Relaxed surfaces of Cu2HgSiTeS3 (Cm)

Miller indices refer to the conventional cell with roughly a = 8.1 Å, b = 8.0 Å, c = 6.6 Å, beta = 125.8°. A slab's termination, or an adsorbate's site, needn't be the most stable one. Unless it was free, the lattice is the bulk crystal's, which may come from another functional.

A (001) slab (6 Cu, 3 Hg, 9 S, 3 Si and 3 Te atoms), relaxed in r2SCAN with the first 10 atoms held:
24
Lattice="5.6572 0 0 -0.0365 5.6571 0 0 0 30.208" pbc="T T F"
Cu 1.423 1.687 12.446
Cu 3.943 4.224 12.446
S 2.909 0.295 13.574
S 5.344 2.746 13.574
Si 4.168 1.48 14.86
Hg 1.167 4.461 15.014
S 5.304 0.351 16.312
Te 2.802 2.837 16.466
Cu 1.011 1.516 17.762
Cu 4.111 4.636 17.762
S 0.392 2.907 8.204
Cu 4.282 4.091 8.173
S 2.606 5.426 8.234
Hg 4.142 1.543 9.583
Si 1.454 4.193 9.559
S 2.582 3.051 11.025
Te 0.057 5.567 11.143
S 2.426 0.042 18.897
S 5.581 3.261 18.892
Si 1.265 4.365 20.16
Hg 4.116 1.535 20.375
S 2.273 3.024 21.484
Cu 3.901 4.32 21.891
Te 0.186 0.118 21.996

A (010) slab (6 Cu, 3 Hg, 9 S, 3 Si and 3 Te atoms), relaxed in r2SCAN:
24
Lattice="6.5589 0 0 -1.8576 6.5053 0 0 0 25.8107" pbc="T T F"
S 2.241 0.92 7.082
Cu 0.286 0.57 7.84
Te 1.633 4.207 8.58
Si 3.049 0.189 8.843
S 5.138 0.8 9.075
Hg -0.719 3.259 9.382
S 2.049 0.855 10.656
Cu 4.646 6.426 10.692
Cu 2.129 3.201 10.934
S 4.319 4.18 11.207
Te 5.646 0.972 12.905
Si 5.45 3.468 12.905
S 1.021 3.887 12.905
Hg 1.253 6.463 12.905
S 4.319 4.18 14.603
Cu 2.129 3.201 14.877
Cu 4.646 6.426 15.119
S 2.049 0.855 15.155
Hg -0.719 3.259 16.429
S 5.138 0.8 16.736
Si 3.049 0.189 16.967
Te 1.633 4.207 17.231
Cu 0.286 0.57 17.971
S 2.241 0.92 18.729

A (001) slab (6 Cu, 3 Hg, 9 S, 3 Si and 3 Te atoms), relaxed in r2SCAN with the first 8 atoms held:
24
Lattice="5.6572 0 0 -0.0365 5.6571 0 0 0 28.9124" pbc="T T F"
Cu 1.423 1.687 12.446
Cu 3.943 4.224 12.446
S 2.909 0.295 13.574
S 5.344 2.746 13.574
Si 4.168 1.48 14.86
Hg 1.167 4.461 15.014
S 5.304 0.351 16.312
Te 2.802 2.837 16.466
S 0.856 2.391 8.022
S 3.236 4.786 8.022
Cu 1.597 0.403 8.872
Cu 5.228 4.058 8.872
Si 2.431 3.205 9.147
Hg 4.128 1.519 9.864
Te 0.186 5.436 11.007
S 2.203 3.432 11.277
Cu 1.03 1.495 17.815
Cu 4.132 4.617 17.815
S 2.444 0.038 18.86
S 5.598 3.213 18.86
Si 1.282 4.347 20.119
Hg 4.031 1.616 20.696
S 2.394 3.242 21.501
Te 0.027 5.594 21.89

A (110) slab (12 Cu, 6 Hg, 18 S, 6 Si and 6 Te atoms), relaxed in r2SCAN with the first 22 atoms held:
48
Lattice="6.6474 0 0 1.6571 10.1545 0 0 0 29.3825" pbc="T T F"
S 1.887 1.173 11.496
S 6.039 6.25 11.496
Hg 4.398 0.507 12.171
Hg 1.903 5.584 12.171
Te 5.5 2.87 12.959
Te 3.005 7.947 12.959
Cu 1.217 2.036 13.548
Cu 5.369 7.113 13.548
S 2.103 4.033 14.353
S 6.255 9.11 14.353
Si 4.166 3.735 14.897
Si 1.67 8.813 14.897
S 1.133 0.475 15.244
S 5.286 5.552 15.244
Cu 3.362 0.282 15.808
Cu 7.514 5.359 15.808
S 4.175 2.338 16.536
S 1.68 7.415 16.536
Hg 6.686 1.672 17.212
Hg 4.191 6.749 17.212
Te 1.141 4.035 18
Te 5.293 9.112 18
Te 2.783 1.473 7.739
Te 7.508 7.166 7.705
Hg 2.492 9.558 7.742
Cu 5.008 1.119 9.005
Cu 2.666 6.136 9.111
S 6.338 2.946 9.205
S 4.076 7.897 9.355
Si 1.691 2.503 9.795
Si 6.129 7.654 9.847
S 2.935 4.254 10.198
S 7.195 9.484 10.301
Cu 5.214 4.187 10.757
Cu 2.817 9.269 10.76
Cu 7.655 8.197 18.642
Cu 3.467 3.1 18.68
S 0.168 0.093 19.389
S 4.395 5.167 19.366
Si 3.925 10.131 19.891
Si 6.43 4.673 20.001
S 7.69 6.544 20.336
Cu 5.546 1.673 20.412
S 3.303 1.702 20.477
Cu 3.301 6.757 20.498
Hg 5.95 7.83 21.261
S 6.454 3.394 21.573
S 3.787 8.707 21.587

A (11-1) slab (6 Cu, 3 Hg, 9 S, 3 Si and 3 Te atoms), relaxed in r2SCAN with the first 8 atoms held:
24
Lattice="5.6572 0 0 -2.6888 6.0793 0 0 0 28.3773" pbc="T T F"
Hg 1.485 0.235 12.077
S 0.277 4.224 12.878
Cu 4.198 2.723 13.257
Te -0.15 0.717 14.202
Si 1.453 4.734 14.608
S 2.712 3.035 15.021
Cu 1.641 1.21 15.985
S 0.316 5.455 16.301
Hg 2.762 4.772 6.831
S 2.908 0.836 8.09
Te 0.045 3.221 8.915
Cu -1.217 5.451 8.895
Si 4.169 1.364 9.659
S 2.673 5.69 10.266
Cu 1.519 3.792 10.919
S 3.059 2.128 11.394
Hg -1.402 3.663 17.128
S 0.198 1.601 17.709
Cu 4.102 0.168 18.196
Te 2.657 4.211 19.275
Si 1.231 2.056 19.569
S 2.669 0.531 19.949
Cu -0.62 4.508 20.267
S -0.034 2.578 21.118
